Relaxed structures from a DFT study of the (101) twin boundary in monoclinic HfO2

They can include metastable forms and reference structures, such as a clean host or a free molecule. Learned potentials proposed many of the starting structures, and made any amorphous part.

The boundary's supercell (80 Hf and 160 O atoms), relaxed in r2SCAN:
240
Lattice="5.1817 7.9432 0 -5.1817 7.9432 0 0 0 33.8204" pbc="T T T"
Hf 0.22 2.254 0.046
Hf 0.22 10.198 0.046
O -1.332 3.863 0.251
O -3.481 8.817 0.281
O 1.701 8.817 0.281
O -1.332 11.806 0.251
O -3.921 6.126 1.442
O 1.26 6.126 1.442
O -0.89 9.119 1.401
O 4.291 9.118 1.401
Hf -2.368 7.74 1.632
Hf 2.813 7.74 1.632
Hf 2.369 4.305 1.735
Hf 2.369 12.248 1.734
O -1.262 5.919 1.932
O -1.262 13.862 1.932
O 0.9 2.915 1.954
O 0.9 10.858 1.954
O -1.683 3.246 3.095
O -3.843 8.18 3.126
O 1.339 8.18 3.127
O -1.683 11.189 3.095
Hf -0.215 1.854 3.315
Hf -0.215 9.797 3.315
Hf 0.222 6.356 3.427
Hf 0.222 14.299 3.427
O 1.652 4.925 3.647
O -1.316 7.975 3.62
O 3.865 7.975 3.621
O 1.652 12.868 3.647
O 1.257 2.287 4.795
O -0.962 5.363 4.771
O 1.257 10.23 4.796
O -0.962 13.307 4.771
Hf -2.378 3.905 5.002
Hf -2.378 11.848 5.002
Hf -2.809 8.419 5.092
Hf 2.372 8.418 5.092
O -1.268 2.074 5.298
O -4.179 6.931 5.322
O 1.003 6.93 5.322
O -1.268 10.017 5.298
O -1.56 7.476 6.545
O 3.621 7.476 6.545
O 1.38 4.244 6.63
O 1.379 12.188 6.629
Hf -0.191 5.944 6.711
Hf -0.191 13.887 6.711
Hf 0.197 2.499 6.823
Hf 0.197 10.442 6.822
O -1.24 4.12 6.888
O -1.239 12.064 6.887
O -3.578 9.001 6.954
O 1.603 9 6.954
O -4.135 6.748 8.148
O 1.047 6.747 8.148
Hf -2.462 7.925 8.326
Hf 2.72 7.925 8.326
O -1.339 9.891 8.265
O 3.843 9.89 8.265
Hf -2.462 3.953 8.584
O -1.34 5.919 8.645
O 3.842 5.919 8.645
Hf -2.462 11.896 8.584
O 1.048 2.775 8.763
O 1.048 10.718 8.762
O 1.603 5.029 9.956
O -1.24 8.093 10.023
O 3.942 8.093 10.023
O 1.603 12.972 9.956
Hf 0.197 6.471 10.088
Hf 0.196 14.414 10.088
Hf -0.191 1.973 10.199
Hf -0.191 9.916 10.199
O -3.802 8.216 10.281
O 1.38 8.216 10.281
O -1.56 3.505 10.366
O -1.56 11.448 10.366
O 1.003 2.959 11.589
O -1.268 6.046 11.612
O 3.914 6.046 11.613
O 1.003 10.902 11.589
Hf -2.809 4.447 11.818
Hf 2.372 4.447 11.818
Hf -2.378 7.877 11.908
Hf 2.804 7.877 11.908
O -3.924 6.259 12.115
O 1.257 6.259 12.115
O -0.962 9.335 12.139
O 4.22 9.335 12.139
O -1.317 4.004 13.29
O -3.53 8.897 13.264
O 1.652 8.897 13.264
O -1.317 11.947 13.29
Hf 0.222 2.385 13.484
Hf 0.222 10.328 13.484
Hf -0.215 5.826 13.595
Hf -0.215 13.769 13.595
O 1.339 4.209 13.784
O -1.684 7.217 13.816
O 3.498 7.217 13.816
O 1.339 12.152 13.784
O -1.262 1.947 14.978
O -4.282 6.887 14.956
O 0.9 6.887 14.956
O -1.262 9.89 14.978
Hf -2.813 8.277 15.176
Hf 2.369 8.277 15.176
Hf -2.368 3.768 15.278
Hf -2.368 11.712 15.278
O 1.26 2.155 15.469
O -0.89 5.146 15.51
O 1.26 10.098 15.469
O -0.889 13.089 15.51
O 1.702 4.846 16.629
O 1.702 12.79 16.629
O -1.332 7.834 16.659
O 3.85 7.834 16.659
Hf 0.22 6.226 16.864
Hf 0.22 14.169 16.864
Hf -0.22 1.717 16.956
Hf -0.22 9.661 16.956
O -1.702 3.097 17.192
O -3.85 8.052 17.161
O 1.332 8.052 17.161
O -1.702 11.04 17.192
O 0.889 2.797 18.311
O 0.89 10.74 18.311
O -1.26 5.788 18.352
O -1.26 13.731 18.352
Hf 2.368 4.175 18.542
Hf 2.368 12.118 18.542
Hf -2.369 7.61 18.645
Hf 2.813 7.61 18.644
O 1.262 5.996 18.842
O 1.262 13.939 18.842
O -0.9 8.999 18.864
O 4.282 8.999 18.864
O -1.339 3.734 20.037
O -3.498 8.669 20.004
O 1.684 8.669 20.005
O -1.339 11.677 20.037
Hf 0.215 2.118 20.225
Hf 0.215 10.061 20.225
Hf -0.222 5.558 20.337
Hf -0.222 13.501 20.337
O 1.317 3.939 20.531
O 1.317 11.883 20.531
O -1.652 6.99 20.557
O 3.53 6.99 20.557
O -4.22 6.551 21.681
O 0.962 6.551 21.681
O -1.257 9.627 21.706
O 3.924 9.628 21.706
Hf -2.804 8.009 21.912
Hf 2.378 8.01 21.912
Hf -2.372 11.439 22.003
Hf 2.809 11.439 22.002
O -1.003 4.984 22.232
O -3.914 9.841 22.208
O 1.268 9.841 22.208
O -1.003 12.927 22.232
O 1.56 4.438 23.454
O -1.38 7.671 23.539
O 3.802 7.67 23.539
O 1.56 12.382 23.455
Hf 0.191 5.97 23.621
Hf 0.191 13.914 23.621
Hf -0.196 1.472 23.732
Hf -0.197 9.415 23.732
O -3.942 7.794 23.797
O 1.24 7.794 23.798
O -1.603 2.914 23.864
O -1.603 10.857 23.864
O -1.048 5.168 25.058
O -1.048 13.112 25.058
Hf 2.462 3.99 25.236
O -3.842 9.968 25.175
O 1.34 9.967 25.175
Hf 2.462 11.933 25.236
Hf -2.72 7.962 25.495
Hf 2.462 7.962 25.494
O -3.843 5.996 25.555
O 1.339 5.995 25.555
O -1.047 9.139 25.673
O 4.135 9.138 25.672
O 1.239 3.823 26.933
O -1.603 6.886 26.866
O 3.578 6.886 26.867
O 1.24 11.766 26.933
Hf -0.197 5.444 26.998
Hf -0.197 13.387 26.998
Hf 0.191 1.999 27.109
Hf 0.191 9.942 27.109
O -1.379 3.699 27.191
O -1.38 11.642 27.191
O -3.621 8.411 27.276
O 1.56 8.41 27.276
O 1.268 5.869 28.523
O -1.003 8.956 28.499
O 4.179 8.956 28.499
O 1.268 13.813 28.523
Hf -2.372 7.468 28.728
Hf 2.809 7.468 28.728
Hf 2.378 4.038 28.818
Hf 2.378 11.982 28.818
O 0.962 2.58 29.049
O -1.257 5.656 29.025
O 0.962 10.523 29.049
O -1.257 13.599 29.025
O -1.652 3.018 30.173
O -3.865 7.911 30.2
O 1.316 7.911 30.2
O -1.652 10.961 30.174
Hf -0.222 1.587 30.394
Hf -0.222 9.53 30.393
Hf 0.215 6.089 30.505
Hf 0.215 14.033 30.505
O 1.683 4.697 30.726
O -1.339 7.706 30.694
O 3.843 7.706 30.694
O 1.683 12.641 30.726
O 1.262 2.024 31.888
O -0.9 5.028 31.866
O 1.262 9.968 31.888
O -0.9 12.971 31.866
Hf -2.369 3.638 32.086
Hf -2.369 11.581 32.086
Hf -2.813 8.147 32.188
Hf 2.368 8.146 32.188
O -4.291 6.768 32.42
O 0.89 6.768 32.42
O -1.26 9.76 32.379
O 3.921 9.76 32.379
O -1.701 7.069 33.539
O 3.481 7.069 33.539
O 1.332 4.08 33.569
O 1.332 12.024 33.569
Hf -0.22 5.689 33.774
Hf -0.22 13.632 33.774

The cleaved cell (40 Hf and 80 O atoms), relaxed in r2SCAN:
120
Lattice="5.1817 0 0 0 7.9432 0 0 0 46.8204" pbc="T T F"
O 1.068 3.155 6.946
O 3.734 6.031 7.174
O 4.042 1.325 7.325
Hf 2.258 4.566 7.571
Hf 2.79 7.776 7.641
O 1.213 6.286 7.658
Hf 0.061 2.326 8.506
O 1.517 0.955 8.78
O 3.821 3.974 8.762
Hf 4.946 5.836 9.102
O 1.28 4.224 9.326
O 3.552 7.335 9.383
O 3.963 1.953 10.427
O 0.921 6.873 10.461
Hf 2.325 0.397 10.779
Hf 2.811 3.708 10.808
O 4.228 5.194 10.978
O 1.36 2.159 11.126
O 1.667 4.806 12.152
O 3.826 7.861 12.18
Hf 0.213 6.197 12.365
Hf 4.977 1.732 12.455
O 1.304 0.068 12.692
O 3.545 3.147 12.698
O 0.926 2.762 13.847
O 3.923 5.793 13.862
Hf 2.368 4.17 14.065
Hf 2.818 7.607 14.173
O 4.264 1.077 14.376
O 1.267 5.974 14.365
O 1.668 0.695 15.533
O 3.848 3.733 15.555
Hf 0.217 2.106 15.745
Hf 4.966 5.55 15.858
O 1.318 3.927 16.057
O 3.546 6.992 16.074
O 3.923 1.676 17.227
O 0.975 6.528 17.209
Hf 2.379 0.054 17.438
Hf 2.811 3.487 17.525
O 1.27 1.883 17.731
O 4.176 4.979 17.754
O 1.559 4.42 18.981
Hf 0.194 5.957 19.145
O 3.805 7.659 19.061
Hf 4.987 1.461 19.255
O 1.241 7.78 19.321
O 3.583 2.903 19.387
O 4.135 5.154 20.582
O 1.342 2.009 20.699
Hf 2.464 3.976 20.76
Hf 2.464 0.005 21.018
O 1.341 5.982 21.079
O 4.136 1.183 21.195
O 3.58 6.871 22.39
O 1.241 3.808 22.456
Hf 4.986 5.429 22.521
Hf 0.192 1.984 22.633
O 3.803 3.683 22.714
O 1.563 0.454 22.8
O 4.182 0.995 24.022
O 1.269 5.854 24.046
Hf 2.379 4.023 24.342
Hf 2.811 7.452 24.251
O 3.926 5.639 24.547
O 0.959 2.568 24.574
O 3.526 2.997 25.697
O 1.318 7.896 25.723
Hf 4.96 1.569 25.917
Hf 0.216 6.073 26.028
O 3.843 7.688 26.217
O 1.69 4.686 26.25
O 1.263 2.007 27.412
O 4.288 5.004 27.387
Hf 2.813 3.619 27.61
Hf 2.369 0.186 27.712
O 3.923 1.797 27.903
O 0.883 6.758 27.943
O 1.333 4.06 29.093
O 3.472 7.041 29.062
Hf 4.962 5.669 29.295
Hf 0.22 2.237 29.39
O 1.711 0.867 29.627
O 3.851 3.842 29.593
O 4.301 1.142 30.745
O 1.259 6.109 30.775
Hf 2.806 7.717 30.977
Hf 2.373 4.282 31.081
O 0.885 2.909 31.305
O 3.923 5.897 31.278
O 3.478 3.203 32.434
O 1.332 0.204 32.461
Hf 4.96 1.826 32.651
Hf 0.223 6.337 32.759
O 3.85 0.007 32.968
O 1.689 4.949 32.982
O 1.286 2.233 34.134
O 4.249 5.284 34.12
Hf 2.796 3.889 34.366
Hf 2.38 0.417 34.462
O 3.949 2.077 34.642
O 0.916 6.979 34.674
O 1.242 4.32 35.703
O 3.538 7.341 35.843
Hf 0.268 2.558 36.046
Hf 4.966 5.866 36.015
O 1.677 1.094 36.364
O 3.816 4.109 36.396
O 4.228 1.542 37.437
O 1.311 6.383 37.496
Hf 2.828 0.049 37.721
O 1.072 3.113 38.045
O 3.953 6.13 38.06
Hf 2.531 4.483 38.314
O 1.38 0.499 39.165
Hf 4.983 1.987 39.182
Hf 0.333 6.722 39.252
O 3.728 3.478 39.494
O 4.039 0.243 39.648
O 1.525 5.312 39.874
